Relaxed structures from a DFT study of the etch step (*N)2SiF2 + HF(g) → (*N)SiF3 + *NH (HF breaking the Si-N back bond, with a neighbouring group of the surface as the proton's relay; once the site has reacted with 1 HF; the site also has a dative bond to *NH) on amorphous Si3N4 with 4.3 NH2 and 4.3 NH per nm²

They can include metastable forms, forms that only their symmetry keeps from distorting, and reference structures, such as a clean host or a free molecule. Many lattices were held, and may come from another functional. Learned potentials proposed many of the starting structures, and made any amorphous part.

A slab (3 F, 28 H, 45 N and 31 Si atoms), relaxed in r2SCAN+rVV10 with the first 39 atoms held:
107
Lattice="10.7284 0 0 0.5929 10.8538 0 0 0 22.5" pbc="T T F"
H 2.188 4.547 6
H 5.754 2.33 6.18
H 10.494 4.261 6.169
H 3.997 7.335 6.398
H 6.981 8.052 6.418
H 3.483 2.948 6.589
H 6.258 10.457 6.727
H 5.228 4.859 6.786
Si 1.007 4.577 6.898
H 1.956 8.568 7.009
H 10.335 1.802 7.179
N 3.734 6.919 7.282
Si 5.192 1.868 7.478
N 3.711 2.662 7.536
N 8.811 6.255 7.483
H 2.967 10.382 7.474
N 5.474 0.144 7.553
H 8.732 0.884 7.606
H 11.187 8.916 7.608
N 0.959 6.191 7.706
Si 7.428 7.49 7.714
N 8.138 0.096 7.828
Si 4.791 5.75 7.882
Si 2.231 7.385 7.867
N 10.335 8.554 8.019
N 1.193 3.546 8.275
Si 10.277 6.88 8.401
N 3.258 10.443 8.433
Si 10.619 2.415 8.501
N 6.178 6.616 8.522
Si 6.697 0.455 8.707
N 6.376 2.136 8.839
Si 2.889 3.427 8.774
Si 9.291 9.658 8.783
Si 8.696 4.95 8.914
N 7.897 8.588 8.904
N 9.094 3.269 8.985
N 3.942 4.813 9.137
N 2.371 7.853 9.543
Si 2.242 0.791 9.618
N 0.527 1.142 9.578
Si 3.473 9.257 9.633
Si 7.528 3.026 9.795
N 9.8 5.953 9.779
N 7.259 4.73 9.871
N 3.083 2.244 10.008
N 4.961 8.619 10.018
Si 6.627 8.907 10.043
Si 6.414 6.185 10.209
N 9.63 10.531 10.308
N 7.063 10.532 10.362
Si 3.931 5.056 10.837
N 3.378 10.552 10.819
Si 10.506 0.268 10.918
Si 1.958 7.052 11.09
N 7.007 7.572 11.089
N 8.074 2.488 11.324
N 2.312 5.336 11.272
N 5.011 6.249 11.261
Si 10.039 5.736 11.438
Si 8.396 10.375 11.489
N 4.625 3.722 11.619
Si 4.681 7.914 11.627
N 0.91 9.663 11.626
Si 3.581 2.422 11.66
N 11.099 7.047 11.718
N 10.59 4.138 11.818
H 7.36 2.136 11.965
N 2.999 7.976 12.156
N 10.478 1.346 12.306
Si 9.522 2.831 12.254
N 8.897 8.848 12.315
Si 4.197 10.607 12.327
H 5.155 3.978 12.441
Si 1.487 4.285 12.423
Si 10.562 8.544 12.38
N 4.454 1.214 12.537
N 8.718 6.004 12.488
Si 7.892 7.478 12.528
N 2.16 2.688 12.593
N 5.211 9.256 12.609
N 7.516 0.445 12.95
Si 2.032 9.292 12.889
H 8.603 5.287 13.206
H 8.413 0.741 13.34
Si 1.223 1.388 13.279
N 2.803 10.745 13.383
H 5.656 9.086 13.506
H 7.772 10.609 13.619
N 8.908 3.262 13.812
N 0.731 8.728 13.877
N 1.672 5.018 13.96
H 1.482 6.006 14.046
N 7.019 7.6 14.02
Si 4.95 1.581 14.096
H 8.041 2.856 14.133
F 6.006 2.76 14.156
H 6.483 6.791 14.312
H 9.602 3.257 14.552
H 0.788 8.04 14.614
H 1.366 4.502 14.775
H 7.57 7.924 14.806
F 5.496 0.321 14.882
N 0.741 1.885 14.86
F 3.807 2.117 15.057
H 10.768 1.287 15.283
H 1.526 1.95 15.5

A slab (3 F, 28 H, 45 N and 31 Si atoms), relaxed in r2SCAN+rVV10 with the first 39 atoms held:
107
Lattice="10.7284 0 0 0.5929 10.8538 0 0 0 22.5" pbc="T T F"
H 2.188 4.547 6
H 5.754 2.33 6.18
H 10.494 4.261 6.169
H 3.997 7.335 6.398
H 6.981 8.052 6.418
H 3.483 2.948 6.589
H 6.258 10.457 6.727
H 5.228 4.859 6.786
Si 1.007 4.577 6.898
H 1.956 8.568 7.009
H 10.335 1.802 7.179
N 3.734 6.919 7.282
Si 5.192 1.868 7.478
N 3.711 2.662 7.536
N 8.811 6.255 7.483
H 2.967 10.382 7.474
N 5.474 0.144 7.553
H 8.732 0.884 7.606
H 11.187 8.916 7.608
N 0.959 6.191 7.706
Si 7.428 7.49 7.714
N 8.138 0.096 7.828
Si 4.791 5.75 7.882
Si 2.231 7.385 7.867
N 10.335 8.554 8.019
N 1.193 3.546 8.275
Si 10.277 6.88 8.401
N 3.258 10.443 8.433
Si 10.619 2.415 8.501
N 6.178 6.616 8.522
Si 6.697 0.455 8.707
N 6.376 2.136 8.839
Si 2.889 3.427 8.774
Si 9.291 9.658 8.783
Si 8.696 4.95 8.914
N 7.897 8.588 8.904
N 9.094 3.269 8.985
N 3.942 4.813 9.137
N 2.371 7.853 9.543
Si 2.26 0.792 9.614
N 0.543 1.151 9.562
Si 3.487 9.267 9.642
Si 7.508 3.025 9.813
N 9.805 5.959 9.783
N 7.267 4.745 9.883
N 3.067 2.278 9.993
N 4.982 8.628 9.979
Si 6.633 8.935 10.038
Si 6.417 6.212 10.21
N 7.094 10.542 10.35
N 9.629 10.565 10.299
Si 3.935 5.077 10.819
N 3.442 10.576 10.81
Si 10.51 0.284 10.894
Si 2.001 7.057 11.103
N 6.969 7.61 11.131
N 4.994 6.276 11.208
N 2.318 5.301 11.292
Si 10.027 5.769 11.45
N 7.691 2.531 11.476
Si 8.412 10.363 11.508
Si 3.534 2.404 11.641
Si 4.745 7.956 11.613
N 0.983 9.692 11.568
N 4.588 3.774 11.814
N 10.462 4.123 11.838
N 0.422 7.029 11.758
N 3.061 7.999 12.123
N 4.717 1.355 12.211
N 10.423 1.364 12.261
Si 9.372 2.764 12.325
Si 1.385 4.23 12.338
N 9.01 8.829 12.257
Si 4.412 10.767 12.273
Si 6.145 2.862 12.428
Si 10.672 8.573 12.379
Si 7.931 7.55 12.539
N 2.118 2.693 12.552
N 8.775 6.084 12.552
N 5.254 9.314 12.588
H 4.408 4.267 12.745
H 8.181 5.304 12.818
Si 2.168 9.385 12.807
F 6.636 4.395 12.888
N 7.526 0.219 13.02
H 6.678 0.708 13.244
N 2.34 0.003 13.307
Si 1.21 1.374 13.271
H 5.847 9.183 13.404
N 0.876 8.821 13.832
H 8.411 10.493 13.791
F 6.188 2.41 13.981
N 9.038 3.088 13.98
N 1.557 4.934 13.966
N 7.026 7.689 14.006
H 2.921 5.087 14.095
F 3.999 5.122 14.065
H 1.077 5.822 14.088
H 8.992 4.066 14.236
H 6.321 6.972 14.161
H 8.249 2.604 14.392
H 0.979 8.182 14.607
H 1.245 4.273 14.679
H 7.596 7.746 14.842
N 0.785 1.738 14.877
H 10.558 2.021 15.058
H 1.192 1.172 15.605

A slab (3 F, 28 H, 45 N and 31 Si atoms), relaxed in r2SCAN+rVV10 with the first 39 atoms held:
107
Lattice="10.7284 0 0 0.5929 10.8538 0 0 0 22.5" pbc="T T F"
H 2.188 4.547 6
H 5.754 2.33 6.18
H 10.494 4.261 6.169
H 3.997 7.335 6.398
H 6.981 8.052 6.418
H 3.483 2.948 6.589
H 6.258 10.457 6.727
H 5.228 4.859 6.786
Si 1.007 4.577 6.898
H 1.956 8.568 7.009
H 10.335 1.802 7.179
N 3.734 6.919 7.282
Si 5.192 1.868 7.478
N 3.711 2.662 7.536
N 8.811 6.255 7.483
H 2.967 10.382 7.474
N 5.474 0.144 7.553
H 8.732 0.884 7.606
H 11.187 8.916 7.608
N 0.959 6.191 7.706
Si 7.428 7.49 7.714
N 8.138 0.096 7.828
Si 4.791 5.75 7.882
Si 2.231 7.385 7.867
N 10.335 8.554 8.019
N 1.193 3.546 8.275
Si 10.277 6.88 8.401
N 3.258 10.443 8.433
Si 10.619 2.415 8.501
N 6.178 6.616 8.522
Si 6.697 0.455 8.707
N 6.376 2.136 8.839
Si 2.889 3.427 8.774
Si 9.291 9.658 8.783
Si 8.696 4.95 8.914
N 7.897 8.588 8.904
N 9.094 3.269 8.985
N 3.942 4.813 9.137
N 2.371 7.853 9.543
Si 2.259 0.795 9.605
N 0.548 1.158 9.558
Si 3.48 9.269 9.653
Si 7.51 3.016 9.828
N 9.792 5.97 9.787
N 7.274 4.746 9.906
N 3.065 2.279 9.987
N 4.981 8.635 9.971
Si 6.625 8.947 10.012
Si 6.397 6.207 10.213
N 7.098 10.545 10.349
N 9.64 10.588 10.275
Si 3.91 5.086 10.81
N 3.446 10.595 10.807
Si 10.517 0.294 10.887
Si 2.027 7.065 11.123
N 4.983 6.265 11.21
N 6.895 7.643 11.158
N 2.31 5.31 11.295
Si 10.057 5.764 11.443
N 7.68 2.477 11.486
N 0.996 9.697 11.548
Si 8.436 10.355 11.481
Si 3.492 2.403 11.637
Si 4.815 7.965 11.63
N 4.552 3.767 11.798
N 10.484 4.132 11.839
N 0.44 7.026 11.767
N 3.103 8.032 12.125
N 9.02 8.782 12.129
N 4.709 1.369 12.205
N 10.408 1.366 12.257
Si 9.387 2.79 12.334
Si 10.677 8.577 12.347
Si 4.385 10.772 12.287
Si 6.101 2.748 12.422
Si 1.409 4.263 12.429
Si 7.91 7.56 12.536
N 2.102 2.679 12.565
N 8.765 6.075 12.559
H 4.406 4.232 12.708
H 8.137 5.287 12.74
N 5.253 9.334 12.664
Si 2.159 9.383 12.817
F 6.563 4.282 12.932
H 6.215 9.607 12.87
N 7.465 0.006 13.053
N 2.329 0.003 13.309
Si 1.188 1.368 13.279
H 7.046 0.836 13.424
N 0.848 8.835 13.814
H 8.561 10.359 13.771
F 6.257 2.264 13.977
N 9.021 3.146 13.963
N 1.609 4.901 13.999
H 9.422 6.137 13.979
N 7.064 7.553 14.004
H 1.14 5.756 14.266
H 6.301 8.16 14.258
H 8.14 2.9 14.39
H 9.388 4 14.362
H 0.894 8.184 14.586
H 1.517 4.214 14.741
H 7.506 7.122 14.804
N 0.737 1.676 14.881
F 9.758 6.208 14.911
H 10.51 1.951 15.071
H 1.152 1.113 15.608

A slab (3 F, 28 H, 45 N and 31 Si atoms), relaxed in r2SCAN+rVV10 with the first 39 atoms held:
107
Lattice="10.7284 0 0 0.5929 10.8538 0 0 0 22.5" pbc="T T F"
H 2.188 4.547 6
H 5.754 2.33 6.18
H 10.494 4.261 6.169
H 3.997 7.335 6.398
H 6.981 8.052 6.418
H 3.483 2.948 6.589
H 6.258 10.457 6.727
H 5.228 4.859 6.786
Si 1.007 4.577 6.898
H 1.956 8.568 7.009
H 10.335 1.802 7.179
N 3.734 6.919 7.282
Si 5.192 1.868 7.478
N 3.711 2.662 7.536
N 8.811 6.255 7.483
H 2.967 10.382 7.474
N 5.474 0.144 7.553
H 8.732 0.884 7.606
H 11.187 8.916 7.608
N 0.959 6.191 7.706
Si 7.428 7.49 7.714
N 8.138 0.096 7.828
Si 4.791 5.75 7.882
Si 2.231 7.385 7.867
N 10.335 8.554 8.019
N 1.193 3.546 8.275
Si 10.277 6.88 8.401
N 3.258 10.443 8.433
Si 10.619 2.415 8.501
N 6.178 6.616 8.522
Si 6.697 0.455 8.707
N 6.376 2.136 8.839
Si 2.889 3.427 8.774
Si 9.291 9.658 8.783
Si 8.696 4.95 8.914
N 7.897 8.588 8.904
N 9.094 3.269 8.985
N 3.942 4.813 9.137
N 2.371 7.853 9.543
Si 2.252 0.795 9.61
N 0.536 1.155 9.565
Si 3.478 9.269 9.649
Si 7.512 3.019 9.819
N 9.794 5.958 9.784
N 7.263 4.738 9.883
N 3.047 2.287 10.001
N 4.98 8.642 9.971
Si 6.626 8.942 10.01
Si 6.408 6.204 10.21
N 9.632 10.565 10.291
N 7.093 10.541 10.353
Si 3.923 5.088 10.811
N 3.43 10.589 10.808
Si 10.505 0.292 10.897
Si 2.027 7.074 11.114
N 6.909 7.64 11.146
N 4.989 6.275 11.197
N 2.337 5.325 11.331
N 7.691 2.482 11.479
Si 10.06 5.762 11.452
Si 8.421 10.339 11.494
Si 3.499 2.416 11.649
Si 4.804 7.97 11.622
N 0.971 9.707 11.58
N 0.432 7.055 11.686
N 4.57 3.774 11.802
N 10.507 4.12 11.839
N 3.097 8.04 12.122
N 4.699 1.362 12.201
N 8.99 8.779 12.203
N 10.406 1.371 12.273
Si 9.369 2.806 12.323
Si 4.371 10.771 12.283
Si 6.11 2.78 12.41
Si 1.406 4.295 12.439
Si 10.664 8.554 12.352
N 8.773 6.053 12.523
Si 7.919 7.488 12.52
N 2.125 2.711 12.604
H 4.468 4.279 12.704
N 5.248 9.332 12.669
Si 2.144 9.378 12.822
H 6.215 9.624 12.822
F 6.597 4.293 12.89
N 7.439 0.021 13.058
H 8.494 5.269 13.11
Si 1.192 1.397 13.248
N 2.308 0.009 13.307
H 7.033 0.867 13.407
N 0.855 8.774 13.826
H 8.559 10.403 13.777
N 8.928 3.254 13.912
F 6.227 2.296 13.97
N 1.445 5.112 13.95
H 5.583 6.286 14.017
N 6.938 7.388 13.971
H 2.303 5.618 14.146
F 4.737 5.836 14.175
H 8.077 2.935 14.349
H 6.402 8.203 14.253
H 0.978 8.005 14.474
H 9.703 3.24 14.565
N 0.686 1.83 14.841
H 1.184 4.561 14.759
H 7.471 7.051 14.767
H 10.65 1.264 15.193
H 1.441 1.789 15.517

A slab (3 F, 28 H, 45 N and 31 Si atoms), relaxed in r2SCAN+rVV10 with the first 39 atoms held:
107
Lattice="10.7284 0 0 0.5929 10.8538 0 0 0 22.5" pbc="T T F"
H 2.188 4.547 6
H 5.754 2.33 6.18
H 10.494 4.261 6.169
H 3.997 7.335 6.398
H 6.981 8.052 6.418
H 3.483 2.948 6.589
H 6.258 10.457 6.727
H 5.228 4.859 6.786
Si 1.007 4.577 6.898
H 1.956 8.568 7.009
H 10.335 1.802 7.179
N 3.734 6.919 7.282
Si 5.192 1.868 7.478
N 3.711 2.662 7.536
N 8.811 6.255 7.483
H 2.967 10.382 7.474
N 5.474 0.144 7.553
H 8.732 0.884 7.606
H 11.187 8.916 7.608
N 0.959 6.191 7.706
Si 7.428 7.49 7.714
N 8.138 0.096 7.828
Si 4.791 5.75 7.882
Si 2.231 7.385 7.867
N 10.335 8.554 8.019
N 1.193 3.546 8.275
Si 10.277 6.88 8.401
N 3.258 10.443 8.433
Si 10.619 2.415 8.501
N 6.178 6.616 8.522
Si 6.697 0.455 8.707
N 6.376 2.136 8.839
Si 2.889 3.427 8.774
Si 9.291 9.658 8.783
Si 8.696 4.95 8.914
N 7.897 8.588 8.904
N 9.094 3.269 8.985
N 3.942 4.813 9.137
N 2.371 7.853 9.543
Si 2.257 0.791 9.608
N 0.544 1.15 9.558
Si 3.493 9.266 9.647
Si 7.504 3.024 9.827
N 9.798 5.965 9.781
N 7.26 4.734 9.872
N 3.047 2.28 9.994
N 4.99 8.642 10.009
Si 6.648 8.921 10.056
Si 6.419 6.201 10.214
N 9.649 10.559 10.285
N 7.112 10.535 10.386
Si 3.92 5.096 10.806
N 3.451 10.588 10.806
Si 10.52 0.289 10.89
Si 2.003 7.064 11.109
N 6.979 7.589 11.115
N 4.995 6.271 11.221
N 2.317 5.322 11.289
Si 10.037 5.749 11.441
N 7.686 2.508 11.496
Si 8.458 10.335 11.498
Si 3.502 2.426 11.632
Si 4.765 7.953 11.64
N 0.973 9.69 11.564
N 0.419 7.031 11.747
N 4.566 3.775 11.765
N 10.519 4.116 11.801
N 3.065 8.008 12.138
N 4.708 1.381 12.2
N 8.972 8.778 12.218
N 10.433 1.377 12.262
Si 9.39 2.824 12.305
Si 4.413 10.768 12.269
Si 1.417 4.287 12.415
Si 10.648 8.558 12.361
Si 6.095 2.674 12.469
N 8.721 5.995 12.475
Si 7.911 7.471 12.55
N 2.139 2.716 12.608
N 5.29 9.329 12.595
H 4.452 4.24 12.677
Si 2.153 9.388 12.808
N 7.808 0.154 13.106
F 6.471 4.18 13.089
Si 1.213 1.394 13.244
H 8.589 5.284 13.19
N 2.336 0.008 13.293
H 7.861 1.134 13.315
H 5.597 9.225 13.556
H 9.147 10.555 13.627
N 0.836 8.851 13.826
N 8.958 3.211 13.912
F 6.313 2.087 13.973
N 1.587 5.018 13.956
H 1.327 5.991 14.047
N 7.069 7.491 14.025
H 7.312 10.56 14.139
H 8.041 3.101 14.315
H 6.932 6.619 14.514
H 9.703 3.13 14.593
H 0.904 8.235 14.624
H 7.027 8.297 14.634
N 0.711 1.811 14.843
H 1.277 4.482 14.757
F 6.766 10.218 14.901
H 10.698 1.222 15.207
H 1.477 1.786 15.509

A slab (3 F, 28 H, 45 N and 31 Si atoms), relaxed in r2SCAN+rVV10 with the first 39 atoms held:
107
Lattice="10.7284 0 0 0.5929 10.8538 0 0 0 22.5" pbc="T T F"
H 2.188 4.547 6
H 5.754 2.33 6.18
H 10.494 4.261 6.169
H 3.997 7.335 6.398
H 6.981 8.052 6.418
H 3.483 2.948 6.589
H 6.258 10.457 6.727
H 5.228 4.859 6.786
Si 1.007 4.577 6.898
H 1.956 8.568 7.009
H 10.335 1.802 7.179
N 3.734 6.919 7.282
Si 5.192 1.868 7.478
N 3.711 2.662 7.536
N 8.811 6.255 7.483
H 2.967 10.382 7.474
N 5.474 0.144 7.553
H 8.732 0.884 7.606
H 11.187 8.916 7.608
N 0.959 6.191 7.706
Si 7.428 7.49 7.714
N 8.138 0.096 7.828
Si 4.791 5.75 7.882
Si 2.231 7.385 7.867
N 10.335 8.554 8.019
N 1.193 3.546 8.275
Si 10.277 6.88 8.401
N 3.258 10.443 8.433
Si 10.619 2.415 8.501
N 6.178 6.616 8.522
Si 6.697 0.455 8.707
N 6.376 2.136 8.839
Si 2.889 3.427 8.774
Si 9.291 9.658 8.783
Si 8.696 4.95 8.914
N 7.897 8.588 8.904
N 9.094 3.269 8.985
N 3.942 4.813 9.137
N 2.371 7.853 9.543
Si 2.226 0.777 9.611
N 0.527 1.151 9.568
Si 3.474 9.253 9.643
N 7.25 4.753 9.845
N 9.781 5.974 9.774
Si 7.539 3.041 9.872
N 3.068 2.239 9.996
N 4.969 8.618 9.999
Si 6.617 8.934 10.014
Si 6.416 6.213 10.212
N 7.068 10.545 10.336
N 9.617 10.616 10.276
H 5.214 3.108 10.434
Si 3.993 5.01 10.828
N 3.372 10.552 10.811
Si 10.493 0.299 10.919
Si 2.08 7.022 11.105
N 5.01 6.22 11.24
N 6.891 7.638 11.17
N 4.897 3.515 11.328
N 2.413 5.257 11.356
Si 10.089 5.759 11.418
Si 8.409 10.333 11.462
N 7.732 2.761 11.595
N 0.93 9.68 11.584
Si 3.544 2.368 11.654
N 0.487 7.009 11.67
Si 4.818 7.92 11.651
N 10.555 4.136 11.764
N 3.085 8.001 12.147
N 8.979 8.787 12.107
N 10.41 1.403 12.273
Si 9.412 2.878 12.328
Si 10.62 8.506 12.296
Si 4.177 10.593 12.335
N 4.475 1.171 12.43
Si 1.427 4.247 12.426
N 8.864 6.114 12.53
N 2.158 2.689 12.596
Si 7.94 7.517 12.555
Si 6.197 3.409 12.698
N 5.192 9.261 12.719
H 6.138 9.636 12.824
Si 2.044 9.287 12.864
N 7.37 0.057 12.977
F 6.698 4.885 12.987
H 7.006 0.972 13.157
H 8.648 5.357 13.171
Si 1.172 1.364 13.296
H 4.57 1.449 13.408
N 2.781 10.751 13.371
F 4.797 3.635 13.636
H 8.519 10.569 13.749
N 0.737 8.694 13.814
F 6.701 2.458 13.923
N 9.184 3.416 13.942
N 1.316 4.873 14.027
H 1.127 5.865 14.108
N 7.204 7.598 14.086
H 6.452 8.239 14.292
H 9.969 3.912 14.356
H 7.04 6.713 14.544
H 8.56 2.994 14.609
H 2.076 4.614 14.644
H 0.778 8.016 14.561
N 0.791 1.623 14.925
H 10.657 2.057 15.207
H 1.126 0.94 15.585

A slab (3 F, 28 H, 45 N and 31 Si atoms), relaxed in r2SCAN+rVV10 with the first 39 atoms held:
107
Lattice="10.7284 0 0 0.5929 10.8538 0 0 0 22.5" pbc="T T F"
H 2.188 4.547 6
H 5.754 2.33 6.18
H 10.494 4.261 6.169
H 3.997 7.335 6.398
H 6.981 8.052 6.418
H 3.483 2.948 6.589
H 6.258 10.457 6.727
H 5.228 4.859 6.786
Si 1.007 4.577 6.898
H 1.956 8.568 7.009
H 10.335 1.802 7.179
N 3.734 6.919 7.282
Si 5.192 1.868 7.478
N 3.711 2.662 7.536
N 8.811 6.255 7.483
H 2.967 10.382 7.474
N 5.474 0.144 7.553
H 8.732 0.884 7.606
H 11.187 8.916 7.608
N 0.959 6.191 7.706
Si 7.428 7.49 7.714
N 8.138 0.096 7.828
Si 4.791 5.75 7.882
Si 2.231 7.385 7.867
N 10.335 8.554 8.019
N 1.193 3.546 8.275
Si 10.277 6.88 8.401
N 3.258 10.443 8.433
Si 10.619 2.415 8.501
N 6.178 6.616 8.522
Si 6.697 0.455 8.707
N 6.376 2.136 8.839
Si 2.889 3.427 8.774
Si 9.291 9.658 8.783
Si 8.696 4.95 8.914
N 7.897 8.588 8.904
N 9.094 3.269 8.985
N 3.942 4.813 9.137
N 2.371 7.853 9.543
Si 2.226 0.777 9.611
N 0.528 1.153 9.569
Si 3.473 9.253 9.643
N 7.25 4.753 9.846
N 9.778 5.973 9.775
Si 7.54 3.04 9.871
N 3.07 2.237 9.994
N 4.969 8.619 10
Si 6.618 8.934 10.015
Si 6.415 6.213 10.213
N 7.07 10.545 10.335
N 9.619 10.62 10.275
H 5.218 3.107 10.431
Si 3.994 5.009 10.828
N 3.372 10.552 10.812
Si 10.496 0.298 10.921
Si 2.08 7.023 11.105
N 5.009 6.221 11.24
N 6.889 7.638 11.173
N 4.901 3.513 11.325
N 2.415 5.257 11.36
Si 10.086 5.763 11.42
Si 8.41 10.334 11.461
Si 3.549 2.366 11.65
N 7.736 2.759 11.591
N 0.93 9.678 11.581
N 0.486 7.011 11.662
Si 4.817 7.92 11.652
N 10.548 4.139 11.772
N 3.085 8.001 12.147
N 8.979 8.787 12.101
N 10.419 1.402 12.279
Si 9.411 2.871 12.329
Si 10.619 8.505 12.294
Si 4.171 10.592 12.339
N 4.473 1.168 12.428
Si 1.425 4.245 12.419
N 8.876 6.125 12.549
N 2.165 2.694 12.59
Si 7.938 7.521 12.558
Si 6.2 3.417 12.695
N 5.189 9.261 12.722
H 6.135 9.638 12.828
Si 2.04 9.286 12.865
N 7.376 0.061 12.975
F 6.706 4.892 12.966
H 7.006 0.975 13.15
H 8.631 5.357 13.165
Si 1.178 1.37 13.299
H 4.585 1.448 13.404
N 2.774 10.749 13.373
F 4.798 3.664 13.631
H 8.529 10.582 13.749
N 0.734 8.688 13.811
F 6.683 2.456 13.915
N 9.162 3.411 13.94
N 1.305 4.857 14.031
H 0.964 5.808 14.108
N 7.189 7.604 14.081
H 9.961 3.89 14.345
H 6.402 8.205 14.276
H 8.649 2.871 14.619
H 2.153 4.762 14.58
H 7.106 6.734 14.586
H 0.781 8.016 14.562
N 0.785 1.593 14.934
H 0.395 2.451 15.286
H 1.409 1.158 15.597

A slab (3 F, 28 H, 45 N and 31 Si atoms), relaxed in r2SCAN+rVV10 with the first 39 atoms held:
107
Lattice="10.7284 0 0 0.5929 10.8538 0 0 0 22.5" pbc="T T F"
H 2.188 4.547 6
H 5.754 2.33 6.18
H 10.494 4.261 6.169
H 3.997 7.335 6.398
H 6.981 8.052 6.418
H 3.483 2.948 6.589
H 6.258 10.457 6.727
H 5.228 4.859 6.786
Si 1.007 4.577 6.898
H 1.956 8.568 7.009
H 10.335 1.802 7.179
N 3.734 6.919 7.282
Si 5.192 1.868 7.478
N 3.711 2.662 7.536
N 8.811 6.255 7.483
H 2.967 10.382 7.474
N 5.474 0.144 7.553
H 8.732 0.884 7.606
H 11.187 8.916 7.608
N 0.959 6.191 7.706
Si 7.428 7.49 7.714
N 8.138 0.096 7.828
Si 4.791 5.75 7.882
Si 2.231 7.385 7.867
N 10.335 8.554 8.019
N 1.193 3.546 8.275
Si 10.277 6.88 8.401
N 3.258 10.443 8.433
Si 10.619 2.415 8.501
N 6.178 6.616 8.522
Si 6.697 0.455 8.707
N 6.376 2.136 8.839
Si 2.889 3.427 8.774
Si 9.291 9.658 8.783
Si 8.696 4.95 8.914
N 7.897 8.588 8.904
N 9.094 3.269 8.985
N 3.942 4.813 9.137
N 2.371 7.853 9.543
Si 2.217 0.789 9.615
N 0.505 1.135 9.587
Si 3.454 9.273 9.659
N 9.793 5.975 9.784
Si 7.533 3.009 9.856
N 7.283 4.742 9.927
N 2.992 2.3 10.038
N 4.948 8.635 9.99
Si 6.6 8.934 9.994
Si 6.401 6.189 10.216
N 7.061 10.535 10.345
N 9.637 10.472 10.318
Si 3.853 5.096 10.838
N 3.361 10.581 10.836
Si 10.503 0.243 10.935
Si 1.949 7.097 11.102
N 8.34 2.393 11.232
F 5.986 2.625 11.167
N 2.239 5.358 11.247
N 4.987 6.232 11.22
N 6.873 7.656 11.16
Si 10.004 5.781 11.448
Si 8.387 10.317 11.473
Si 4.782 7.938 11.63
N 0.938 9.631 11.622
Si 3.238 2.408 11.723
N 11.09 7.057 11.765
H 7.758 1.862 11.875
N 10.538 4.194 11.855
N 4.166 3.87 12.123
N 3.057 7.992 12.15
Si 9.631 2.773 12.276
N 8.904 8.85 12.343
N 10.47 1.252 12.353
N 4.387 1.374 12.417
Si 10.581 8.559 12.424
Si 4.221 10.726 12.36
Si 1.394 4.337 12.458
N 8.697 6.057 12.521
Si 7.843 7.517 12.579
N 1.912 2.686 12.7
Si 5.483 2.817 12.734
H 8.11 5.249 12.715
N 5.173 9.316 12.689
N 7.267 0.405 12.838
H 6.259 0.515 12.862
H 3.729 4.344 12.932
Si 2.081 9.296 12.889
H 6.129 9.547 12.922
F 6.608 3.989 12.962
Si 1.136 1.289 13.428
N 2.824 10.754 13.409
H 7.625 0.131 13.745
N 9.182 3.074 13.92
N 1.825 5.058 13.949
N 0.776 8.75 13.891
N 6.941 7.447 14.018
H 1.738 6.058 14.073
H 8.991 4.04 14.152
F 5.531 2.491 14.315
H 8.453 2.496 14.321
H 6.131 7.992 14.263
H 7.119 6.695 14.664
H 0.802 8.122 14.68
H 1.65 4.542 14.802
N 0.768 1.557 15.059
H 10.646 2.051 15.286
H 1.041 0.862 15.735

A slab (3 F, 28 H, 45 N and 31 Si atoms), relaxed in r2SCAN+rVV10 with the first 39 atoms held:
107
Lattice="10.7284 0 0 0.5929 10.8538 0 0 0 22.5" pbc="T T F"
H 2.188 4.547 6
H 5.754 2.33 6.18
H 10.494 4.261 6.169
H 3.997 7.335 6.398
H 6.981 8.052 6.418
H 3.483 2.948 6.589
H 6.258 10.457 6.727
H 5.228 4.859 6.786
Si 1.007 4.577 6.898
H 1.956 8.568 7.009
H 10.335 1.802 7.179
N 3.734 6.919 7.282
Si 5.192 1.868 7.478
N 3.711 2.662 7.536
N 8.811 6.255 7.483
H 2.967 10.382 7.474
N 5.474 0.144 7.553
H 8.732 0.884 7.606
H 11.187 8.916 7.608
N 0.959 6.191 7.706
Si 7.428 7.49 7.714
N 8.138 0.096 7.828
Si 4.791 5.75 7.882
Si 2.231 7.385 7.867
N 10.335 8.554 8.019
N 1.193 3.546 8.275
Si 10.277 6.88 8.401
N 3.258 10.443 8.433
Si 10.619 2.415 8.501
N 6.178 6.616 8.522
Si 6.697 0.455 8.707
N 6.376 2.136 8.839
Si 2.889 3.427 8.774
Si 9.291 9.658 8.783
Si 8.696 4.95 8.914
N 7.897 8.588 8.904
N 9.094 3.269 8.985
N 3.942 4.813 9.137
N 2.371 7.853 9.543
Si 2.217 0.789 9.615
N 0.505 1.135 9.586
Si 3.454 9.273 9.659
N 9.793 5.974 9.784
Si 7.534 3.009 9.854
N 7.283 4.741 9.926
N 2.992 2.3 10.038
N 4.948 8.635 9.99
Si 6.6 8.933 9.995
Si 6.401 6.188 10.216
N 7.06 10.535 10.345
N 9.637 10.474 10.318
Si 3.853 5.096 10.839
N 3.361 10.581 10.836
Si 10.504 0.243 10.934
Si 1.949 7.097 11.102
N 8.338 2.394 11.232
F 5.987 2.625 11.167
N 2.239 5.358 11.248
N 4.986 6.232 11.221
N 6.872 7.655 11.16
Si 10.003 5.781 11.448
Si 8.387 10.316 11.471
Si 4.782 7.939 11.631
N 0.938 9.631 11.621
Si 3.236 2.409 11.724
N 11.089 7.056 11.764
H 7.76 1.855 11.873
N 10.536 4.193 11.855
N 4.164 3.869 12.125
N 3.057 7.992 12.15
Si 9.628 2.772 12.275
N 8.905 8.848 12.338
N 10.469 1.252 12.352
N 4.385 1.375 12.418
Si 10.581 8.559 12.423
Si 4.221 10.728 12.36
Si 1.392 4.338 12.458
N 8.696 6.057 12.52
Si 7.844 7.517 12.579
N 1.91 2.688 12.702
Si 5.487 2.817 12.73
H 8.109 5.249 12.715
N 5.173 9.318 12.688
N 7.272 0.403 12.838
H 6.265 0.518 12.869
H 3.726 4.344 12.933
Si 2.081 9.296 12.888
H 6.129 9.55 12.924
F 6.595 4.006 12.958
Si 1.134 1.289 13.428
N 2.822 10.754 13.409
H 7.637 0.133 13.743
N 9.172 3.074 13.918
N 1.821 5.065 13.948
N 0.775 8.749 13.89
N 6.949 7.455 14.022
H 8.978 4.042 14.142
H 1.742 6.066 14.062
F 5.579 2.463 14.304
H 8.435 2.5 14.312
H 6.137 8 14.264
H 7.111 6.692 14.659
H 0.802 8.12 14.678
H 1.63 4.56 14.804
N 0.762 1.554 15.058
H 10.638 2.046 15.284
H 1.032 0.858 15.734
